Relaxed structures from a DFT study of SiF4 adsorbed on hydroxylated α-Al2O3(0001), with 15.3 bridging OH per nm²

They can include metastable forms and reference structures, such as a clean host or a free molecule. Learned potentials proposed many of the starting structures, and made any amorphous part.

A slab (Al49F4H21O84Si), relaxed in r2SCAN+rVV10 with the first 35 atoms held:
159
Lattice="12.5758 0 0 -6.2879 10.891 0 0 0 24" pbc="T T F"
Al 0.001 0 5
Al 8.085 1.556 5
Al 3.594 3.112 5
Al -0.897 4.668 5
Al 7.187 6.224 5
Al 2.696 7.78 5
Al -1.796 9.335 5
O 11.002 0.59 5.137
O 1.299 1.069 5.137
O 3.871 1.453 5.137
O 6.511 2.146 5.137
O 9.383 2.625 5.137
O -0.621 3.009 5.137
O 2.019 3.702 5.137
O 4.892 4.181 5.137
O 7.464 4.565 5.137
O -2.472 5.258 5.137
O 0.401 5.737 5.137
O 2.972 6.121 5.137
O 5.612 6.814 5.137
O -4.091 7.293 5.137
O -1.519 7.677 5.137
O 1.121 8.369 5.137
O 3.994 8.848 5.137
O 6.565 9.233 5.137
O -3.37 9.925 5.137
O -0.498 10.404 5.137
O 2.074 10.789 5.137
Al 5.391 1.038 6.002
Al 0.899 2.594 6.002
Al 8.984 4.149 6.002
Al 4.492 5.705 6.002
Al 0.001 7.261 6.002
Al -4.49 8.817 6.002
Al 3.594 10.373 6.002
Al 2.695 0.52 6.28
Al 10.778 2.075 6.279
Al 6.289 3.632 6.284
Al 1.799 5.188 6.28
Al -2.695 6.741 6.284
Al 5.39 8.296 6.283
Al 0.902 9.854 6.281
O 4.277 0.062 7.286
O 6.786 0.555 7.283
O 9.595 0.931 7.277
O -0.222 1.624 7.27
O 2.299 2.115 7.277
O 5.103 2.485 7.282
O 7.868 3.177 7.279
O 10.38 3.672 7.277
O 0.612 4.046 7.278
O 3.378 4.732 7.279
O 5.892 5.225 7.28
O 8.7 5.603 7.28
O -1.114 6.291 7.281
O 1.4 6.78 7.276
O 4.211 7.154 7.278
O 6.974 7.846 7.282
O -3.092 8.348 7.291
O -0.28 8.715 7.283
O 2.48 9.398 7.279
O 4.991 9.892 7.274
O -4.768 10.269 7.289
Al 12.564 0 8.143
Al -1.785 9.335 8.147
Al 8.088 1.556 8.153
Al 3.593 3.115 8.155
Al -0.904 4.669 8.155
Al 7.189 6.223 8.158
Al 2.702 7.772 8.153
Al 5.396 1.04 8.613
Al 0.884 2.615 8.597
Al 8.979 4.149 8.616
Al 4.496 5.699 8.618
Al 0.006 7.251 8.613
Al -4.491 8.818 8.621
Al 3.586 10.367 8.614
O 1.076 0.975 9.424
O 8.355 0.116 9.463
O 11.178 0.471 9.466
O 3.871 1.645 9.475
O 6.699 2.037 9.462
O 9.198 2.515 9.463
O -0.628 3.232 9.46
O 2.211 3.579 9.461
O 4.709 4.061 9.467
O 7.466 4.792 9.468
O -2.288 5.144 9.468
O 0.219 5.624 9.466
O 2.977 6.335 9.463
O 5.802 6.7 9.468
O 8.307 7.193 9.474
O -1.527 7.894 9.454
O 1.316 8.249 9.455
O 3.814 8.737 9.464
O 6.565 9.458 9.46
O -3.16 9.844 9.517
O -0.696 10.305 9.503
Al 2.608 0.558 10.293
Al 10.777 2.068 10.392
Al 6.299 3.632 10.407
Al 1.808 5.172 10.394
Al -2.693 6.728 10.408
Al 5.395 8.293 10.396
Al 0.923 9.832 10.391
Al 12.546 0.01 10.724
Al 8.063 1.574 10.722
Al 3.596 3.118 10.741
Al -0.914 4.682 10.726
Al 7.168 6.245 10.735
Al 2.682 7.789 10.727
Al -1.777 9.292 10.712
O 2.481 1.951 11.544
O -0.236 8.829 11.532
O -4.732 10.458 11.522
O 6.902 0.447 11.577
O 9.597 1.09 11.564
O -0.421 1.537 11.613
H 0.312 2.175 11.634
O 5.137 2.66 11.56
O 7.672 3.093 11.625
O -2.049 3.552 11.601
O 0.626 4.192 11.568
O 3.169 4.634 11.629
O 6.037 5.118 11.604
O 8.709 5.776 11.578
O -1.319 6.201 11.621
O 1.556 6.654 11.602
O 4.222 7.32 11.569
O 6.769 7.771 11.625
O -2.933 8.242 11.609
O 2.279 9.317 11.615
O 5.15 9.776 11.616
H 5.214 0.43 11.704
H 8.43 3.7 11.659
H 3.925 5.244 11.672
H -0.574 6.825 11.663
H 7.52 8.387 11.652
H 3.026 9.937 11.659
O -1.936 10.839 11.935
H -4.584 10.705 12.443
H 7.13 0.195 12.478
H 9.755 1.307 12.483
H 2.568 1.731 12.476
H 5.282 2.76 12.502
H -1.699 3.286 12.454
H 0.791 4.444 12.477
H 6.363 4.838 12.463
H 8.882 5.997 12.492
H 1.912 6.396 12.455
H 4.388 7.554 12.482
H -2.658 8.025 12.504
H -0.07 9.036 12.457
H 5.52 9.505 12.46
Si -1.988 10.797 13.656
F 2.704 0.424 13.758
F -0.409 10.282 13.831
F -2.474 9.364 14.223
F 4.741 1.342 14.253

A slab (Al49F4H21O84Si), relaxed in r2SCAN+rVV10 with the first 35 atoms held:
159
Lattice="12.5758 0 0 -6.2879 10.891 0 0 0 24" pbc="T T F"
Al 0.001 0 5
Al 8.085 1.556 5
Al 3.594 3.112 5
Al -0.897 4.668 5
Al 7.187 6.224 5
Al 2.696 7.78 5
Al -1.796 9.335 5
O 11.002 0.59 5.137
O 1.299 1.069 5.137
O 3.871 1.453 5.137
O 6.511 2.146 5.137
O 9.383 2.625 5.137
O -0.621 3.009 5.137
O 2.019 3.702 5.137
O 4.892 4.181 5.137
O 7.464 4.565 5.137
O -2.472 5.258 5.137
O 0.401 5.737 5.137
O 2.972 6.121 5.137
O 5.612 6.814 5.137
O -4.091 7.293 5.137
O -1.519 7.677 5.137
O 1.121 8.369 5.137
O 3.994 8.848 5.137
O 6.565 9.233 5.137
O -3.37 9.925 5.137
O -0.498 10.404 5.137
O 2.074 10.789 5.137
Al 5.391 1.038 6.002
Al 0.899 2.594 6.002
Al 8.984 4.149 6.002
Al 4.492 5.705 6.002
Al 0.001 7.261 6.002
Al -4.49 8.817 6.002
Al 3.594 10.373 6.002
Al 2.696 0.519 6.281
Al 10.78 2.075 6.28
Al 6.289 3.631 6.281
Al 1.797 5.187 6.28
Al -2.694 6.742 6.281
Al 5.391 8.298 6.281
Al 0.899 9.854 6.28
O 4.275 0.065 7.283
O 6.788 0.558 7.278
O 9.597 0.933 7.278
O -0.216 1.622 7.279
O 2.298 2.115 7.278
O 5.105 2.488 7.28
O 7.869 3.177 7.28
O 10.382 3.671 7.277
O 0.615 4.045 7.278
O 3.377 4.733 7.28
O 5.891 5.226 7.278
O 8.7 5.601 7.279
O -1.114 6.289 7.28
O 1.399 6.782 7.277
O 4.208 7.156 7.279
O 6.971 7.845 7.28
O -3.093 8.341 7.281
O -0.283 8.713 7.28
O 2.48 9.4 7.279
O 4.993 9.894 7.277
O -4.773 10.268 7.28
Al 0.001 -0.001 8.149
Al 8.086 1.554 8.15
Al 3.593 3.111 8.151
Al -0.897 4.667 8.15
Al 7.188 6.223 8.151
Al 2.697 7.777 8.15
Al -1.794 9.334 8.152
Al 5.386 1.039 8.612
Al 0.896 2.595 8.611
Al 8.98 4.15 8.611
Al 4.49 5.705 8.611
Al -0.001 7.262 8.611
Al -4.493 8.819 8.614
Al 3.591 10.373 8.61
O 8.361 0.12 9.461
O 11.184 0.478 9.465
O 1.11 0.963 9.462
O 3.866 1.669 9.471
O 6.697 2.034 9.463
O 9.197 2.52 9.465
O -0.623 3.233 9.463
O 2.204 3.591 9.464
O 4.705 4.073 9.464
O 7.462 4.789 9.463
O -2.289 5.146 9.466
O 0.214 5.633 9.465
O 2.972 6.343 9.463
O 5.797 6.701 9.467
O 8.298 7.189 9.467
O -1.524 7.901 9.459
O 1.309 8.257 9.463
O 3.809 8.743 9.465
O 6.563 9.455 9.462
O -3.185 9.818 9.482
O -0.689 10.302 9.474
Al 2.686 0.518 10.394
Al 10.779 2.073 10.386
Al 6.29 3.629 10.386
Al 1.798 5.184 10.386
Al -2.695 6.741 10.386
Al 5.392 8.296 10.387
Al 0.905 9.852 10.386
Al 12.55 0.019 10.717
Al 8.063 1.576 10.72
Al 3.575 3.132 10.723
Al -0.922 4.688 10.72
Al 7.164 6.243 10.724
Al 2.675 7.799 10.721
Al -1.813 9.35 10.725
O -0.264 8.867 11.544
O 6.935 0.443 11.599
H 4.838 0.608 11.623
O 9.603 1.099 11.566
O -0.423 1.542 11.624
O 2.431 2.006 11.585
H 0.327 2.159 11.638
O 5.117 2.65 11.552
O 7.66 3.095 11.627
O -2.046 3.555 11.608
O 0.618 4.215 11.57
O 3.17 4.651 11.629
O 6.036 5.11 11.605
O 8.706 5.768 11.567
O -1.321 6.21 11.625
O 1.551 6.666 11.612
H -0.568 6.824 11.639
O 4.216 7.322 11.567
O 6.764 7.765 11.629
O -2.939 8.224 11.611
O 2.274 9.319 11.628
O 5.14 9.778 11.608
O -4.772 10.441 11.569
H 8.413 3.71 11.653
H 3.926 5.262 11.652
H 7.517 8.38 11.651
H 3.026 9.934 11.653
O -2.199 10.875 11.677
H 7.306 0.169 12.44
H -1.652 3.271 12.436
H 6.411 4.821 12.44
H 1.955 6.378 12.434
H -2.544 7.938 12.438
H 5.533 9.497 12.437
H 9.769 1.356 12.473
H 2.704 1.779 12.474
H 5.314 2.819 12.472
H 0.773 4.493 12.472
H 8.875 6.022 12.474
H 4.385 7.578 12.473
H -0.071 9.027 12.466
H -4.646 10.719 12.475
F 5.204 1.011 14.041
F 2.696 0.318 14.13
F -1.717 9.365 14.058
Si -2.115 10.816 14.482
F -2.074 10.805 16.05

A slab (Al49F4H21O84Si), relaxed in r2SCAN+rVV10 with the first 35 atoms held:
159
Lattice="12.5758 0 0 -6.2879 10.891 0 0 0 24" pbc="T T F"
Al 0.001 0 5
Al 8.085 1.556 5
Al 3.594 3.112 5
Al -0.897 4.668 5
Al 7.187 6.224 5
Al 2.696 7.78 5
Al -1.796 9.335 5
O 11.002 0.59 5.137
O 1.299 1.069 5.137
O 3.871 1.453 5.137
O 6.511 2.146 5.137
O 9.383 2.625 5.137
O -0.621 3.009 5.137
O 2.019 3.702 5.137
O 4.892 4.181 5.137
O 7.464 4.565 5.137
O -2.472 5.258 5.137
O 0.401 5.737 5.137
O 2.972 6.121 5.137
O 5.612 6.814 5.137
O -4.091 7.293 5.137
O -1.519 7.677 5.137
O 1.121 8.369 5.137
O 3.994 8.848 5.137
O 6.565 9.233 5.137
O -3.37 9.925 5.137
O -0.498 10.404 5.137
O 2.074 10.789 5.137
Al 5.391 1.038 6.002
Al 0.899 2.594 6.002
Al 8.984 4.149 6.002
Al 4.492 5.705 6.002
Al 0.001 7.261 6.002
Al -4.49 8.817 6.002
Al 3.594 10.373 6.002
Al 2.696 0.52 6.279
Al 10.779 2.076 6.281
Al 6.29 3.631 6.284
Al 1.798 5.19 6.282
Al -2.694 6.74 6.277
Al 5.389 8.298 6.28
Al 0.901 9.855 6.281
O 4.272 0.069 7.291
O 6.788 0.559 7.275
O 9.6 0.934 7.278
O -0.213 1.622 7.278
O 2.301 2.122 7.283
O 5.097 2.483 7.294
O 7.867 3.177 7.277
O 10.382 3.673 7.274
O 0.621 4.046 7.285
O 3.37 4.735 7.287
O 5.888 5.226 7.278
O 8.698 5.599 7.276
O -1.112 6.29 7.277
O 1.402 6.786 7.278
O 4.21 7.158 7.279
O 6.97 7.842 7.28
O -3.09 8.331 7.266
O -0.279 8.712 7.275
O 2.482 9.403 7.28
O 4.995 9.895 7.277
O -4.774 10.269 7.277
Al -0.001 -0.001 8.148
Al -1.788 9.319 8.14
Al 8.085 1.556 8.151
Al 3.589 3.122 8.163
Al -0.9 4.671 8.152
Al 7.186 6.213 8.156
Al 2.7 7.783 8.156
Al 5.389 1.041 8.617
Al 0.894 2.61 8.61
Al 8.981 4.154 8.611
Al 4.491 5.714 8.617
Al 0.009 7.261 8.614
Al -4.505 8.791 8.592
Al 3.595 10.379 8.615
O -3.176 9.765 9.423
O 8.364 0.125 9.461
O 11.198 0.487 9.464
O 1.132 0.989 9.461
O 3.821 1.677 9.508
O 6.698 2.035 9.457
O 9.197 2.523 9.459
O -0.631 3.237 9.451
O 2.205 3.57 9.518
O 4.703 4.074 9.457
O 7.461 4.79 9.461
O -2.286 5.152 9.462
O 0.219 5.633 9.462
O 2.973 6.353 9.464
O 5.8 6.71 9.469
O 8.301 7.181 9.461
O -1.508 7.899 9.464
O 1.311 8.265 9.469
O 3.818 8.753 9.47
O 6.58 9.472 9.463
O -0.682 10.3 9.461
Al 2.709 0.412 10.26
Al 10.773 2.086 10.381
Al 6.299 3.632 10.399
Al 1.798 5.202 10.401
Al -2.689 6.746 10.389
Al 5.406 8.316 10.398
Al 0.909 9.861 10.393
Al -0.009 0.056 10.729
Al 8.064 1.582 10.723
Al -0.917 4.697 10.723
Al 7.167 6.246 10.73
Al 2.683 7.809 10.731
Al -1.796 9.357 10.723
Al 3.603 3.167 10.755
O 5.141 2.655 11.506
O 0.628 4.209 11.532
O -4.726 10.572 11.527
O 4.035 0.025 11.55
O 6.935 0.453 11.599
H 4.771 0.659 11.593
O 9.609 1.102 11.558
O -0.427 1.58 11.614
H 0.258 2.267 11.634
O 7.676 3.105 11.621
O -2.053 3.571 11.598
H 8.432 3.715 11.642
O 3.185 4.694 11.615
O 6.033 5.121 11.596
H 3.934 5.313 11.649
O 8.713 5.779 11.561
O -1.322 6.219 11.622
O 1.541 6.684 11.602
O 4.228 7.347 11.573
O 6.781 7.779 11.623
O -2.953 8.249 11.589
H 7.554 8.367 11.65
O -0.272 8.896 11.578
O 2.278 9.331 11.628
O 5.177 9.804 11.618
H -0.564 6.826 11.657
H 3.023 9.954 11.655
F 2.616 2.241 12.111
H -4.496 10.818 12.428
H 7.291 0.191 12.451
H 9.79 1.333 12.469
H 5.181 2.719 12.468
H -1.702 3.307 12.452
H 0.836 4.274 12.466
H 6.341 4.82 12.454
H 8.894 5.977 12.479
H 1.863 6.395 12.459
H 4.388 7.584 12.486
H -2.622 7.99 12.451
H -0.097 9.13 12.489
H 5.563 9.533 12.455
F 2.038 0.773 13.915
F 1.491 3.405 13.906
O 4.2 2.595 13.962
Si 2.595 2.263 14.059
H 4.561 2.669 14.85
F 2.551 2.258 15.686
